Relaxed point defects in GeBe4S6 (I-42d)

Each is one defect in a periodic cell, named by the atoms that it adds and removes. Nearby atoms may have rearranged, and its site needn't be the most stable one. Unless it was free, the lattice is the bulk crystal's, which may come from another functional.

Ge in place of one Be atom (Be31Ge9S48, charge +1, atomic moments summing to 0.7 μB), loosely relaxed in r2SCAN:
88
Lattice="0 9.8807 0 9.8807 4.9404 0 2.4702 -2.4702 -14.6985" pbc="T T T"
Ge 2.468 2.468 -14.68
Ge 7.425 2.459 -14.678
Ge 12.338 2.478 -14.679
Ge 7.407 7.411 -14.68
S 3.76 -1.175 -13.425
S 6.127 1.165 -13.426
S 3.76 3.768 -13.426
S 8.706 3.767 -13.422
S 6.116 6.112 -13.425
S 11.063 6.111 -13.42
S 8.696 8.712 -13.425
S 11.057 11.054 -13.423
Be 4.944 2.464 -12.252
Be 2.471 -0.01 -12.222
Be 9.881 2.469 -12.233
Be 2.472 4.95 -12.225
Be 7.41 4.939 -12.227
Be 4.939 7.41 -12.237
Be 9.879 7.417 -12.249
Be 7.411 9.878 -12.212
S 3.737 1.218 -11.045
S 6.153 3.698 -11.044
S 11.095 3.7 -11.021
S 3.728 6.179 -11.023
S 8.668 6.181 -11.044
S 6.151 8.642 -11.023
S 11.088 8.663 -11.046
S 8.669 11.116 -11.021
Be 2.471 2.471 -9.907
Be 7.402 2.469 -9.847
Be 4.948 4.931 -9.84
Be 9.873 4.949 -9.84
Be 2.471 7.41 -9.83
Be 7.419 7.41 -9.847
Be 4.946 9.878 -9.813
Be 9.877 9.882 -9.813
S 3.779 3.582 -8.685
S 8.691 3.653 -8.655
S 6.128 6.228 -8.654
S 11.043 6.301 -8.685
S 6.122 1.296 -8.625
S 3.743 8.598 -8.603
S 8.699 8.582 -8.626
S 11.079 11.165 -8.603
Ge 2.454 0.089 -7.426
Ge 2.484 4.852 -7.424
Ge 7.409 4.939 -7.368
Ge 7.41 9.878 -7.364
S 3.969 6.053 -6.235
S 10.852 13.705 -6.237
S 3.742 1.288 -6.065
S 1.199 3.649 -6.065
S 6.164 3.603 -6.079
S 8.656 6.275 -6.08
S 6.094 8.609 -6.072
S 8.726 11.149 -6.074
Ge 2.476 7.414 -4.996
Be 2.471 2.469 -4.87
Be 7.371 7.422 -4.882
Be 9.841 9.833 -4.882
Be 4.983 9.927 -4.88
Be 7.451 12.339 -4.883
Be 5.009 4.848 -4.847
Be 9.813 5.032 -4.849
S 1.229 1.267 -3.663
S 3.713 3.671 -3.662
S 8.657 3.693 -3.67
S 6.167 6.187 -3.668
S 8.63 8.607 -3.669
S 6.195 11.153 -3.669
S 1.165 6.114 -3.577
S 3.783 8.709 -3.569
Be 7.412 4.94 -2.464
Be 7.411 9.88 -2.468
Be 4.955 2.469 -2.441
Be 2.505 4.892 -2.419
Be 4.978 7.374 -2.4
Be 9.869 7.411 -2.441
Be 2.438 9.929 -2.418
Be 9.847 12.386 -2.405
S 1.292 3.634 -1.252
S 6.246 3.65 -1.268
S 3.647 6.221 -1.253
S 8.579 6.231 -1.267
S 1.295 8.598 -1.256
S 6.25 8.594 -1.252
S 3.649 11.189 -1.253
S 8.574 11.168 -1.257
